Relaxed structures from a DFT study of Si on Sn's site in free-standing monolayer 1T-SnS2

They can include metastable forms and reference structures, such as a clean host or a free molecule. Learned potentials proposed many of the starting structures, and made any amorphous part.

A slab (S72SiSn35, charge +1, net moment 1 μB), relaxed in HSE06:
108
Lattice="21.9573 0 0 -10.9787 19.0156 0 0 0 19" pbc="T T F"
S 1.783 1.029 7.849
S 12.827 1.046 7.948
S 5.491 1.058 7.898
S 9.156 1.051 7.928
S 0.002 4.19 7.947
S 3.662 4.226 7.897
S 7.337 4.235 7.9
S 10.996 4.227 7.92
S 14.661 4.213 7.939
S 5.489 7.404 7.927
S 9.159 7.409 7.92
S 12.821 7.403 7.93
S 7.32 10.586 7.947
S 10.979 10.591 7.941
S 16.522 1.026 7.981
S 18.335 4.171 7.959
S -1.825 7.374 7.967
S 1.82 7.382 7.955
S 16.486 7.384 7.953
S -3.662 10.565 7.971
S -0.008 10.557 7.974
S 3.651 10.566 7.966
S 14.637 10.588 7.955
S -5.506 13.749 7.971
S -1.841 13.731 7.976
S 1.826 13.732 7.984
S 5.487 13.746 7.996
S 9.15 13.796 7.985
S 12.779 13.795 7.964
S -7.35 16.922 7.952
S -3.676 16.901 7.959
S -0.003 16.894 7.968
S 3.67 16.894 7.997
S 7.317 16.899 8.039
S 20.308 0.873 8.113
S 10.907 17.152 8.119
Si 0.27 0.155 9.154
Sn 1.854 3.186 9.35
Sn 5.513 3.183 9.335
Sn 3.687 0.014 9.351
Sn 7.326 0.006 9.38
Sn 10.978 0 9.397
Sn -1.797 3.114 9.41
Sn 9.163 3.175 9.363
Sn 12.817 3.172 9.381
Sn 16.479 3.161 9.399
Sn -3.646 6.315 9.408
Sn 0.001 6.33 9.415
Sn 3.667 6.341 9.378
Sn 7.331 6.347 9.362
Sn 10.989 6.344 9.369
Sn 14.647 6.338 9.383
Sn -5.49 9.508 9.408
Sn -1.834 9.501 9.425
Sn 1.824 9.501 9.418
Sn 5.488 9.506 9.396
Sn 9.155 9.513 9.382
Sn 12.812 9.516 9.384
Sn -7.333 12.701 9.412
Sn -3.668 12.677 9.427
Sn -0.01 12.671 9.431
Sn 3.647 12.667 9.436
Sn 7.311 12.669 9.42
Sn 10.976 12.69 9.402
Sn -1.838 15.845 9.42
Sn 1.815 15.84 9.436
Sn -9.182 15.903 9.416
Sn -5.497 15.852 9.419
Sn 3.65 19.013 9.419
Sn 5.464 15.832 9.478
Sn 9.115 15.844 9.495
Sn 7.304 18.989 9.486
S 0.054 1.853 10.698
S -9.348 18.137 10.701
S 3.655 2.111 10.778
S 7.313 2.123 10.808
S 10.981 2.12 10.829
S 14.65 2.111 10.848
S 1.834 5.24 10.839
S 5.494 5.272 10.807
S 9.154 5.285 10.813
S 12.817 5.283 10.827
S 16.482 5.267 10.845
S 3.661 8.431 10.849
S 7.326 8.449 10.829
S 10.984 8.457 10.828
S 14.637 8.451 10.841
S 9.152 11.63 10.85
S 12.801 11.64 10.848
S -5.524 17.985 10.842
S 18.329 2.096 10.87
S -1.798 5.224 10.858
S -3.658 8.431 10.861
S 0.001 8.431 10.868
S -5.506 11.632 10.863
S -1.84 11.614 10.877
S 1.82 11.606 10.878
S 5.487 11.606 10.869
S -7.354 14.846 10.863
S -3.676 14.801 10.872
S -0.017 14.789 10.879
S 3.635 14.776 10.9
S 7.293 14.77 10.929
S 10.978 14.826 10.875
S 5.466 17.947 10.927
S -1.845 17.971 10.851
S 1.819 17.965 10.87
S 8.883 17.808 11.151

A slab (S72SiSn35, charge +1, net moment 1 μB), relaxed in HSE06:
108
Lattice="21.9573 0 0 -10.9787 19.0156 0 0 0 19" pbc="T T F"
S 19.953 1.036 7.802
S 2.169 1.058 7.834
S 16.339 1.063 7.93
S 0.045 4.145 7.894
S 18.202 4.278 7.873
S 12.761 1.057 8.04
S 3.73 4.242 7.952
S 7.34 4.234 8.033
S 10.965 4.242 8.046
S 14.583 4.254 7.999
S -1.831 7.383 7.978
S 1.841 7.379 8
S 5.507 7.417 8.036
S 16.438 7.43 8.018
S 0.002 10.559 8.049
S 5.483 1.039 8.056
S 9.131 1.048 8.068
S 9.153 7.425 8.058
S 12.791 7.43 8.054
S -3.665 10.57 8.067
S 3.667 10.569 8.064
S 7.337 10.611 8.083
S 10.979 10.613 8.091
S 14.623 10.61 8.09
S -1.838 13.731 8.095
S 1.833 13.726 8.079
S 5.508 13.749 8.101
S -5.497 13.754 8.136
S -3.678 16.895 8.128
S -0.01 16.895 8.083
S 3.663 16.889 8.059
S 7.404 16.858 8.106
S 9.19 13.845 8.155
S 12.793 13.827 8.152
S -7.327 16.905 8.21
S 11.072 17.381 8.441
Sn 20.045 3.073 9.146
Sn 18.247 0.091 9.271
Sn 1.893 3.134 9.302
Sn 16.43 3.185 9.39
Sn -0.008 6.285 9.392
Sn 18.289 6.311 9.407
Sn 10.979 0.004 9.519
Sn 14.613 0.014 9.473
Sn 5.518 3.186 9.462
Sn 9.157 3.181 9.5
Sn 12.794 3.181 9.485
Sn 3.663 6.335 9.453
Sn 7.325 6.355 9.491
Sn 10.976 6.355 9.507
Sn 14.628 6.352 9.477
Sn -1.824 9.477 9.482
Sn 1.823 9.487 9.489
Sn 5.489 9.515 9.51
Sn 9.15 9.527 9.527
Sn 12.807 9.522 9.528
Sn 16.47 9.499 9.51
Sn 0.004 12.66 9.526
Sn 3.656 12.673 9.534
Sn 1.83 15.841 9.522
Sn 5.477 15.862 9.54
Sn -3.63 19.012 9.549
Sn 3.722 0.007 9.596
Sn -7.31 12.68 9.576
Sn -3.647 12.656 9.552
Sn 7.317 12.697 9.559
Sn 10.981 12.694 9.565
Sn -5.458 15.83 9.622
Sn -1.814 15.834 9.553
Sn -9.116 15.858 9.672
Sn 9.114 15.879 9.696
Si 10.997 18.638 10.216
S 0.05 1.749 10.581
S -1.801 5.104 10.75
S 18.305 2.123 10.783
S 1.797 5.171 10.831
S 14.646 2.133 10.905
S 3.638 2.152 10.909
S 5.474 5.279 10.919
S 12.808 5.293 10.941
S 16.478 5.264 10.879
S -3.636 8.386 10.914
S -0.003 8.372 10.9
S 3.642 8.414 10.934
S 5.561 18.024 10.878
S 7.306 2.126 10.951
S 10.974 2.126 10.956
S 9.137 5.293 10.951
S 14.642 8.449 10.958
S 7.311 8.458 10.96
S 10.974 8.467 10.971
S -5.474 11.596 10.997
S -1.815 11.578 10.969
S 1.827 11.59 10.966
S 5.481 11.616 10.984
S 9.146 11.645 11
S 12.808 11.638 11.006
S -3.628 14.771 11.029
S 0.014 14.777 10.985
S 3.656 14.799 10.983
S -5.472 17.977 11.049
S -1.815 17.962 10.995
S 1.847 17.967 10.958
S -7.297 14.782 11.08
S 7.281 14.803 11.051
S 10.981 14.828 11.059
S 9.185 18 11.145
S -9.135 18 11.198

A slab (S72SiSn35), relaxed in HSE06:
108
Lattice="21.9573 0 0 -10.9787 19.0156 0 0 0 19" pbc="T T F"
S 5.448 1.048 8.042
S 9.136 1.049 8.046
S 12.817 1.046 8.04
S 16.508 1.042 8.027
S 0.004 4.213 8.041
S 3.633 4.199 8.044
S 7.31 4.224 8.039
S 10.975 4.224 8.032
S 14.643 4.222 8.018
S 18.327 4.197 8.02
S 9.143 7.4 8.045
S 12.807 7.4 8.032
S 16.479 7.393 8.034
S 10.975 10.575 8.044
S 14.637 10.58 8.047
S 12.794 13.773 8.048
S 1.656 0.954 8.107
S 20.303 0.952 8.1
S -1.819 7.39 8.054
S 1.827 7.391 8.068
S 5.478 7.393 8.061
S -3.655 10.569 8.061
S 0.004 10.564 8.078
S 3.658 10.568 8.082
S 7.316 10.579 8.066
S -5.494 13.745 8.064
S -1.83 13.735 8.076
S 1.834 13.733 8.083
S 5.493 13.741 8.079
S 9.159 13.772 8.056
S -7.335 16.91 8.053
S -3.671 16.901 8.064
S 0 16.896 8.067
S 3.671 16.896 8.065
S 7.333 16.904 8.055
S 10.977 17.101 8.114
Si 0 -0.001 9.482
Sn 3.595 0 9.492
Sn 7.292 0.001 9.498
Sn 10.979 0.001 9.498
Sn 14.665 0.001 9.491
Sn 18.361 0.001 9.482
Sn -1.798 3.115 9.472
Sn 1.796 3.115 9.489
Sn 5.473 3.161 9.48
Sn 9.143 3.166 9.483
Sn 12.814 3.166 9.473
Sn 16.484 3.161 9.456
Sn -3.647 6.316 9.48
Sn 0 6.321 9.512
Sn 3.646 6.317 9.507
Sn 7.314 6.336 9.494
Sn 10.979 6.339 9.483
Sn 14.643 6.336 9.47
Sn -5.489 9.508 9.494
Sn -1.83 9.502 9.517
Sn 1.83 9.502 9.531
Sn 5.489 9.508 9.521
Sn 9.148 9.514 9.498
Sn 12.808 9.514 9.485
Sn -7.332 12.7 9.5
Sn -3.665 12.68 9.519
Sn 0 12.678 9.532
Sn 3.665 12.68 9.537
Sn 7.332 12.7 9.517
Sn 10.978 12.695 9.489
Sn -9.181 15.901 9.497
Sn -5.506 15.856 9.518
Sn -1.836 15.85 9.522
Sn 1.835 15.85 9.525
Sn 5.505 15.856 9.526
Sn 9.178 15.902 9.504
S -0.004 1.911 10.858
S 3.64 2.103 10.934
S 7.306 2.113 10.936
S 10.981 2.117 10.933
S 14.655 2.117 10.921
S 18.314 2.107 10.917
S -1.821 5.236 10.935
S 5.482 5.268 10.943
S 9.149 5.278 10.936
S 12.815 5.279 10.924
S 16.475 5.268 10.916
S -3.662 8.432 10.943
S 14.638 8.446 10.931
S 10.983 8.452 10.938
S 12.804 11.631 10.94
S 10.981 14.812 10.944
S 5.534 17.976 10.947
S -9.327 18.064 10.869
S 9.324 18.067 10.868
S 1.813 5.237 10.95
S -0.005 8.436 10.967
S 3.658 8.434 10.967
S 7.324 8.447 10.954
S -5.503 11.625 10.951
S -1.837 11.617 10.971
S 1.83 11.619 10.982
S 5.502 11.628 10.973
S 9.159 11.632 10.951
S -7.349 14.824 10.953
S -3.671 14.796 10.967
S -0.002 14.797 10.974
S 3.669 14.801 10.977
S 7.349 14.826 10.964
S -5.534 17.97 10.951
S -1.842 17.97 10.953
S 1.843 17.972 10.951

A slab (S72SiSn35, charge -1, net moment 1 μB), relaxed in r2SCAN+rVV10:
108
Lattice="21.931 0 0 -10.9655 18.9928 0 0 0 19" pbc="T T F"
S 5.455 1.049 8.023
S 9.118 1.046 8.026
S 12.813 1.047 8.029
S 16.473 1.046 8.027
S -0.003 4.194 8.039
S 3.627 4.191 8.027
S 7.299 4.207 8.012
S 10.966 4.217 8.011
S 14.628 4.205 8.013
S 18.304 4.189 8.027
S -1.828 7.379 8.046
S 1.827 7.381 8.047
S 5.459 7.384 8.028
S 9.141 7.393 8.011
S 12.788 7.391 8.01
S 16.47 7.384 8.026
S -3.651 10.545 8.046
S 7.308 10.568 8.032
S 10.962 10.556 8.014
S 14.623 10.567 8.027
S -5.494 13.729 8.045
S 9.138 13.76 8.029
S 12.788 13.76 8.025
S -7.323 16.876 8.035
S -3.663 16.88 8.045
S -0.002 16.866 8.048
S 7.315 16.874 8.04
S 1.643 0.957 8.106
S 20.285 0.958 8.107
S 0.001 10.55 8.058
S 3.647 10.545 8.05
S -1.82 13.719 8.056
S 1.82 13.718 8.06
S 5.491 13.731 8.052
S 3.664 16.88 8.051
S 10.964 17.08 8.104
Si -0.001 0 9.501
Sn 3.596 0 9.498
Sn 7.285 0 9.497
Sn 10.965 0 9.5
Sn 14.644 -0.001 9.502
Sn 18.333 -0.001 9.501
Sn 1.798 3.11 9.502
Sn 20.132 3.109 9.5
Sn 5.468 3.156 9.478
Sn 9.132 3.162 9.477
Sn 12.798 3.161 9.479
Sn 16.462 3.155 9.481
Sn -3.643 6.306 9.497
Sn 0 6.309 9.518
Sn 3.642 6.307 9.499
Sn 7.304 6.328 9.478
Sn 10.965 6.331 9.472
Sn 14.625 6.327 9.477
Sn -5.483 9.496 9.497
Sn -1.828 9.489 9.519
Sn 1.827 9.488 9.522
Sn 5.482 9.496 9.502
Sn 9.137 9.503 9.48
Sn 12.792 9.504 9.477
Sn -7.324 12.686 9.498
Sn -3.661 12.665 9.519
Sn -0.001 12.661 9.528
Sn 3.66 12.664 9.525
Sn 7.322 12.685 9.503
Sn 10.964 12.682 9.48
Sn -5.498 15.838 9.515
Sn -1.834 15.831 9.519
Sn 1.832 15.83 9.523
Sn 5.496 15.837 9.523
Sn -9.169 15.882 9.496
Sn 9.165 15.882 9.501
S -0.002 1.91 10.896
S 7.3 2.112 10.949
S 9.145 5.274 10.941
S 12.786 5.273 10.941
S 10.965 8.442 10.941
S 14.616 8.447 10.949
S -9.32 18.033 10.892
S 9.321 18.036 10.894
S 3.649 2.117 10.961
S 10.966 2.127 10.951
S 14.628 2.112 10.953
S 18.286 2.117 10.962
S -1.825 5.231 10.971
S 1.825 5.233 10.972
S 5.473 5.261 10.951
S 16.458 5.264 10.95
S -3.659 8.425 10.967
S 0 8.436 10.984
S 3.656 8.424 10.971
S 7.318 8.446 10.952
S -5.505 11.608 10.968
S -1.825 11.6 10.987
S 1.823 11.599 10.99
S 5.505 11.608 10.975
S 9.139 11.611 10.954
S 12.793 11.613 10.951
S -7.339 14.802 10.968
S -3.665 14.786 10.983
S -0.003 14.775 10.988
S 3.665 14.786 10.99
S 7.337 14.801 10.975
S 10.968 14.797 10.96
S -5.509 17.945 10.971
S -1.849 17.945 10.97
S 1.846 17.946 10.974
S 5.509 17.944 10.976

A slab (S72SiSn35, charge -2), relaxed in r2SCAN+rVV10:
108
Lattice="21.931 0 0 -10.9655 18.9928 0 0 0 19" pbc="T T F"
S 5.48 1.063 8.03
S 9.116 1.061 8.034
S 12.831 1.06 8.036
S 16.466 1.059 8.035
S 0.007 4.181 8.046
S 3.638 4.192 8.04
S 7.31 4.201 8.033
S 10.972 4.222 8.034
S 14.636 4.198 8.029
S 18.308 4.188 8.037
S -1.829 7.378 8.037
S 1.846 7.38 8.043
S 5.463 7.387 8.038
S 9.158 7.398 8.031
S 12.784 7.397 8.024
S 16.483 7.385 8.026
S -3.644 10.532 8.022
S 0.01 10.547 8.032
S 3.661 10.533 8.036
S 10.97 10.547 8.02
S 7.319 10.568 8.035
S 14.624 10.568 8.021
S -5.498 13.739 8.023
S -1.803 13.728 8.024
S 1.823 13.728 8.033
S 5.512 13.738 8.039
S 9.138 13.768 8.025
S 12.802 13.769 8.018
S -7.312 16.868 8.026
S -3.657 16.891 8.031
S 0.01 16.865 8.031
S 3.673 16.89 8.042
S 7.323 16.866 8.036
S 1.638 0.967 8.114
S 20.304 0.966 8.117
S 10.969 17.088 8.103
Si 0.007 0.004 9.508
Sn 3.606 0.003 9.504
Sn 7.295 0.002 9.501
Sn 10.973 0.003 9.502
Sn 14.651 0.003 9.508
Sn 18.339 0.003 9.511
Sn -1.792 3.11 9.515
Sn 1.807 3.11 9.515
Sn 5.477 3.157 9.499
Sn 9.14 3.164 9.501
Sn 12.805 3.165 9.5
Sn 16.469 3.157 9.498
Sn -3.636 6.308 9.5
Sn 0.007 6.309 9.518
Sn 3.65 6.308 9.509
Sn 7.312 6.331 9.502
Sn 10.973 6.334 9.497
Sn 14.633 6.331 9.491
Sn -5.476 9.499 9.486
Sn -1.82 9.49 9.498
Sn 1.834 9.49 9.506
Sn 5.49 9.499 9.504
Sn 9.146 9.508 9.493
Sn 12.8 9.508 9.485
Sn -7.316 12.691 9.485
Sn -3.653 12.668 9.49
Sn 0.007 12.664 9.494
Sn 3.667 12.667 9.506
Sn 7.33 12.69 9.5
Sn 10.973 12.689 9.482
Sn -5.489 15.841 9.501
Sn -1.825 15.834 9.496
Sn 1.84 15.834 9.504
Sn 5.503 15.841 9.515
Sn -9.16 15.888 9.492
Sn 9.173 15.888 9.499
S 0.006 1.912 10.909
S -9.326 18.031 10.896
S 9.34 18.031 10.9
S 3.657 2.133 10.98
S 7.31 2.108 10.968
S 10.973 2.135 10.971
S 14.636 2.111 10.97
S 18.289 2.135 10.981
S -1.827 5.234 10.979
S 1.839 5.233 10.982
S 5.468 5.262 10.972
S 9.161 5.273 10.969
S 12.787 5.274 10.965
S 16.476 5.265 10.965
S -3.647 8.434 10.959
S 3.658 8.432 10.97
S 0.004 8.454 10.973
S 7.321 8.466 10.968
S 10.976 8.452 10.958
S 14.627 8.467 10.956
S -5.502 11.61 10.953
S -1.809 11.6 10.96
S 1.817 11.6 10.968
S 5.517 11.61 10.97
S 9.137 11.616 10.959
S 12.813 11.616 10.951
S -7.325 14.803 10.96
S -3.655 14.794 10.962
S 0.005 14.773 10.963
S 3.668 14.796 10.976
S 7.342 14.805 10.972
S 10.975 14.813 10.962
S -5.484 17.934 10.973
S -1.85 17.935 10.967
S 1.862 17.937 10.972
S 5.498 17.937 10.982

A slab (S72SiSn35, charge -2), relaxed in r2SCAN+rVV10:
108
Lattice="21.931 0 0 -10.9655 18.9928 0 0 0 19" pbc="T T F"
S 5.472 1.055 8.031
S 9.105 1.054 8.037
S 12.815 1.055 8.03
S 16.452 1.056 8.016
S -0.002 4.18 8.032
S 3.631 4.189 8.032
S 7.3 4.195 8.029
S 10.96 4.219 8.03
S 14.622 4.197 8.021
S 18.296 4.19 8.024
S -1.841 7.381 8.04
S 1.835 7.38 8.041
S 5.452 7.384 8.032
S 9.149 7.394 8.027
S 12.775 7.395 8.026
S 16.472 7.387 8.031
S -3.655 10.532 8.043
S -0.004 10.546 8.046
S 3.646 10.529 8.037
S 10.963 10.542 8.02
S 7.308 10.562 8.028
S 14.617 10.565 8.035
S -5.505 13.733 8.044
S -1.817 13.723 8.048
S 1.806 13.722 8.041
S 5.498 13.731 8.03
S 9.13 13.76 8.015
S 12.797 13.762 8.022
S -7.317 16.86 8.03
S -3.666 16.883 8.047
S -0.007 16.857 8.041
S 3.656 16.883 8.033
S 7.312 16.859 8.016
S 1.635 0.962 8.102
S 20.297 0.962 8.097
S 10.964 17.081 8.091
Sn 3.595 -0.001 9.5
Sn 7.284 -0.002 9.508
Sn 10.962 -0.002 9.505
Sn 14.64 -0.002 9.494
Sn 18.328 -0.002 9.487
Si 21.925 0.001 9.493
Sn 1.797 3.106 9.5
Sn 20.128 3.106 9.495
Sn 5.467 3.153 9.495
Sn 9.13 3.16 9.499
Sn 12.794 3.16 9.493
Sn 16.458 3.153 9.482
Sn -0.003 6.305 9.513
Sn 3.639 6.304 9.502
Sn 7.302 6.327 9.495
Sn 10.962 6.33 9.495
Sn 14.623 6.326 9.491
Sn 18.285 6.304 9.499
Sn -1.831 9.486 9.514
Sn 1.823 9.486 9.511
Sn 5.479 9.495 9.499
Sn 9.135 9.504 9.489
Sn 12.789 9.504 9.492
Sn 16.445 9.495 9.504
Sn -7.326 12.686 9.501
Sn -3.664 12.663 9.517
Sn -0.003 12.66 9.514
Sn 3.657 12.663 9.506
Sn 7.319 12.686 9.49
Sn 10.962 12.685 9.48
Sn -5.5 15.837 9.517
Sn -1.836 15.829 9.517
Sn 1.829 15.829 9.508
Sn 5.492 15.837 9.5
Sn -9.17 15.885 9.49
Sn 9.162 15.884 9.482
S -0.006 1.906 10.891
S -9.338 18.03 10.888
S 9.327 18.029 10.882
S 3.644 2.13 10.972
S 7.298 2.107 10.969
S 10.964 2.133 10.969
S 14.628 2.106 10.957
S 18.28 2.129 10.961
S -1.836 5.224 10.97
S 1.828 5.226 10.973
S 5.458 5.258 10.966
S 9.15 5.269 10.965
S 12.776 5.267 10.962
S 16.467 5.255 10.959
S -3.657 8.423 10.97
S -0.003 8.445 10.979
S 3.65 8.426 10.969
S 10.962 8.446 10.959
S 7.311 8.462 10.963
S 14.614 8.459 10.964
S -5.516 11.604 10.974
S -1.816 11.594 10.982
S 1.812 11.594 10.977
S 5.509 11.606 10.965
S 9.124 11.613 10.954
S 12.797 11.612 10.959
S -7.341 14.803 10.97
S -3.667 14.794 10.985
S -0.001 14.771 10.979
S 3.663 14.794 10.972
S 7.331 14.803 10.958
S 10.959 14.812 10.955
S -5.498 17.935 10.98
S -1.859 17.936 10.978
S 1.857 17.936 10.97
S 5.491 17.934 10.964

A slab (S72SiSn35, charge -2), relaxed in r2SCAN+rVV10:
108
Lattice="21.931 0 0 -10.9655 18.9928 0 0 0 19" pbc="T T F"
S 5.419 1.055 8.036
S 9.143 1.059 8.035
S 12.78 1.06 8.022
S 16.511 1.056 8.009
S 0.004 4.2 8.032
S 3.628 4.162 8.027
S 7.301 4.213 8.028
S 10.962 4.193 8.02
S 14.627 4.216 8.011
S 18.308 4.164 8.011
S -1.801 7.386 8.034
S 1.806 7.384 8.037
S 5.494 7.388 8.028
S 9.115 7.399 8.022
S 12.816 7.401 8.02
S 16.439 7.393 8.023
S -0.001 10.523 8.038
S 3.655 10.55 8.036
S 7.313 10.54 8.026
S 14.62 10.543 8.034
S -3.655 10.556 8.044
S 10.967 10.562 8.025
S -1.855 13.733 8.047
S 1.852 13.73 8.036
S 5.473 13.737 8.032
S 9.177 13.77 8.023
S 12.763 13.77 8.033
S -0.004 16.88 8.042
S 3.667 16.86 8.03
S 7.331 16.89 8.029
S 1.665 0.958 8.109
S 20.274 0.956 8.098
S -5.471 13.74 8.053
S -7.325 16.892 8.051
S -3.67 16.861 8.054
S 10.971 17.072 8.108
Si 0 0 9.498
Sn 3.596 -0.001 9.511
Sn 7.285 -0.001 9.513
Sn 10.965 -0.001 9.501
Sn 14.641 0 9.488
Sn 18.331 0 9.487
Sn -1.797 3.113 9.488
Sn 1.8 3.117 9.5
Sn 5.469 3.157 9.492
Sn 9.133 3.162 9.494
Sn 12.797 3.163 9.482
Sn 16.462 3.156 9.469
Sn -3.642 6.308 9.49
Sn 0.001 6.314 9.509
Sn 3.645 6.312 9.5
Sn 7.307 6.328 9.492
Sn 10.966 6.33 9.49
Sn 14.626 6.328 9.483
Sn -5.482 9.495 9.502
Sn -1.827 9.49 9.51
Sn 1.828 9.491 9.507
Sn 5.484 9.497 9.497
Sn 9.138 9.501 9.49
Sn 12.793 9.5 9.492
Sn -7.32 12.679 9.511
Sn -3.658 12.664 9.521
Sn 0 12.661 9.512
Sn 3.661 12.664 9.505
Sn 7.324 12.683 9.495
Sn 10.967 12.677 9.488
Sn -5.497 15.835 9.531
Sn -1.832 15.83 9.521
Sn 1.832 15.829 9.507
Sn 5.496 15.836 9.504
Sn -9.165 15.874 9.51
Sn 9.167 15.879 9.497
S -0.002 1.918 10.889
S 14.637 2.13 10.948
S 18.292 2.1 10.947
S 16.439 5.251 10.948
S -9.308 18.034 10.9
S 9.301 18.037 10.887
S 3.635 2.103 10.968
S 7.298 2.133 10.969
S 10.971 2.111 10.96
S -1.793 5.219 10.965
S 1.792 5.222 10.973
S 5.493 5.255 10.964
S 9.114 5.261 10.964
S 12.822 5.26 10.956
S -3.653 8.446 10.969
S 0.001 8.428 10.974
S 7.31 8.441 10.961
S 14.621 8.437 10.96
S 3.654 8.452 10.97
S 10.965 8.469 10.963
S -5.472 11.598 10.981
S -1.848 11.59 10.983
S 1.854 11.593 10.976
S 5.474 11.604 10.967
S 9.16 11.608 10.96
S 12.766 11.606 10.967
S -7.341 14.827 10.989
S -3.662 14.776 10.991
S 0.004 14.798 10.982
S 3.667 14.778 10.97
S 7.338 14.83 10.968
S 10.962 14.792 10.965
S -5.548 17.936 10.99
S -1.815 17.932 10.981
S 1.823 17.932 10.967
S 5.546 17.936 10.963

A slab (S72SiSn35, charge +2), relaxed in HSE06:
108
Lattice="21.9573 0 0 -10.9787 19.0156 0 0 0 19" pbc="T T F"
S 1.812 1.013 7.833
S 16.487 0.992 7.808
S 12.714 1.089 7.774
S 14.638 4.227 7.835
S 18.329 4.226 7.815
S 5.493 1.047 7.911
S 9.134 1.044 7.915
S 20.386 0.974 7.872
S 0.04 4.214 7.868
S 3.674 4.225 7.862
S 7.329 4.232 7.875
S 10.97 4.245 7.86
S -1.818 7.406 7.922
S 1.825 7.397 7.924
S 5.485 7.397 7.898
S 9.157 7.409 7.89
S 12.817 7.421 7.9
S 16.476 7.424 7.906
S 7.32 10.561 7.921
S -3.663 10.594 7.986
S -0.003 10.586 7.985
S 3.645 10.577 7.963
S 10.988 10.608 7.953
S 14.628 10.626 7.981
S -1.831 13.744 8.022
S -5.514 13.762 8.029
S 1.846 13.761 8.038
S 5.481 13.758 8.036
S 9.162 13.798 8.028
S 7.309 16.815 8.02
S -7.367 16.907 8.016
S -3.671 16.896 8.002
S 0.028 16.887 8.003
S 12.753 13.84 8.058
S 3.787 16.886 8.1
S 10.815 17.201 8.293
Sn 14.475 0.098 9.13
Sn 18.43 0.07 9.08
Si 0.32 0.181 9.163
Sn 16.487 3.199 9.238
Sn -1.797 3.165 9.254
Sn 1.867 3.188 9.297
Sn 5.512 3.187 9.326
Sn 9.15 3.183 9.331
Sn 12.794 3.211 9.284
Sn -3.65 6.345 9.331
Sn 3.662 6.335 9.349
Sn 7.328 6.344 9.337
Sn 10.987 6.352 9.334
Sn 14.648 6.362 9.326
Sn 3.714 0.01 9.388
Sn 7.322 0.007 9.403
Sn 10.936 0.001 9.38
Sn 0.004 6.346 9.366
Sn -5.492 9.528 9.411
Sn -1.833 9.515 9.421
Sn 1.823 9.501 9.41
Sn 5.476 9.478 9.378
Sn 9.165 9.491 9.368
Sn 12.812 9.524 9.39
Sn 7.312 12.588 9.412
Sn 3.653 12.647 9.469
Sn -7.338 12.716 9.477
Sn -3.668 12.685 9.474
Sn -0.006 12.677 9.472
Sn 10.97 12.68 9.46
Sn -1.837 15.845 9.466
Sn 1.828 15.84 9.511
Sn -9.187 15.926 9.538
Sn -5.499 15.855 9.478
Sn 5.539 15.749 9.608
Sn 9.028 15.766 9.604
S -0.023 1.83 10.629
S 18.306 2.061 10.636
S 14.694 2.043 10.679
S 16.481 5.243 10.75
S -9.284 18.187 10.748
S 3.642 2.137 10.77
S 7.323 2.136 10.805
S 11.016 2.129 10.769
S -1.816 5.206 10.768
S 1.811 5.223 10.798
S 5.492 5.274 10.786
S 9.164 5.279 10.784
S 12.84 5.26 10.771
S -3.659 8.416 10.836
S 3.651 8.407 10.833
S 7.326 8.432 10.807
S 10.993 8.429 10.818
S 14.639 8.439 10.827
S 1.904 18.041 10.812
S -0.003 8.422 10.851
S 5.481 11.548 10.872
S -5.504 11.625 10.903
S -1.835 11.61 10.906
S 1.825 11.599 10.902
S 9.156 11.569 10.863
S 12.793 11.637 10.896
S -7.35 14.849 10.947
S -3.668 14.806 10.924
S -0.006 14.804 10.934
S -5.498 17.998 10.887
S -1.822 17.988 10.877
S 7.312 14.553 10.999
S 3.653 14.783 10.975
S 10.929 14.873 10.976
S 6.074 17.702 11.226
S 8.163 17.822 11.17
